Relaxed point defects in CdMgSe2 (Pna21)

Each is one defect in a periodic cell, named by the atoms that it adds and removes. Nearby atoms may have rearranged, and its site needn't be the most stable one. Unless it was free, the lattice is the bulk crystal's, which may come from another functional.

One Cd vacancy (Cd15Mg16Se32), relaxed in r2SCAN:
63
Lattice="-7.4108 -8.5443 6.9567 0 -17.0886 13.9133 14.8217 17.0886 0" pbc="T T T"
Se 14.258 16.06 0.748
Se 6.786 7.421 0.902
Se 2.355 1.611 0.983
Cd -0.637 -1.133 3.32
Mg 2.918 1.224 3.536
Mg 10.398 9.66 3.501
Cd 6.862 7.584 3.584
Se 4.351 3.194 4.329
Se 11.763 11.696 4.344
Se 0.575 -3.281 4.4
Se 7.985 5.268 4.369
Mg 11.83 7.113 6.759
Cd 0.564 -7.506 6.908
Mg 4.317 -1.066 6.86
Cd -3.207 -5.207 7.005
Mg 0.541 -3.209 6.973
Cd 8.01 0.989 6.952
Cd 4.335 3.223 6.996
Mg 7.91 5.369 6.96
Se 3.04 -3.16 7.74
Se 6.755 -1.262 7.713
Se 10.398 5.328 7.744
Se -0.666 -5.344 7.847
Se 14.109 7.428 7.792
Se 3.19 1 7.882
Se 6.839 3.191 7.868
Cd -4.364 -11.706 10.415
Mg -0.633 -5.351 10.435
Cd 3.051 -3.234 10.43
Cd 6.799 -1.094 10.37
Mg 10.526 1.058 10.393
Mg 6.78 3.189 10.442
Cd -0.631 -9.625 10.486
Mg 3.117 -7.46 10.466
Se 4.475 -5.367 11.135
Se -3.183 -9.467 11.224
Se 0.658 -7.433 11.244
Se 8.073 1.088 11.212
Se 11.786 3.188 11.174
Se 4.281 -1.009 11.257
Se 0.572 -11.807 11.371
Se 8.014 -3.24 11.36
Cd -3.594 -13.97 13.69
Cd 4.364 -5.343 13.82
Mg 0.798 -11.844 13.943
Mg 4.422 -9.491 13.878
Mg 8.041 -3.199 13.934
Mg 11.856 -1.108 13.956
Cd 8.067 -7.487 14.068
Se -4.344 -16.146 14.835
Se 3.155 -11.488 14.79
Se 3.12 -7.473 14.774
Se 6.816 -5.266 14.835
Se 10.461 -3.142 14.76
Se 0.271 -14.26 14.88
Cd -4.33 -20.296 17.423
Mg -0.404 -13.973 17.419
Cd 3.123 -11.68 17.442
Mg 6.895 -5.427 17.419
Se -3.105 -18.101 18.276
Se 4.318 -9.513 18.339
Se 0.579 -16.099 18.383
Se 8.089 -7.407 18.358
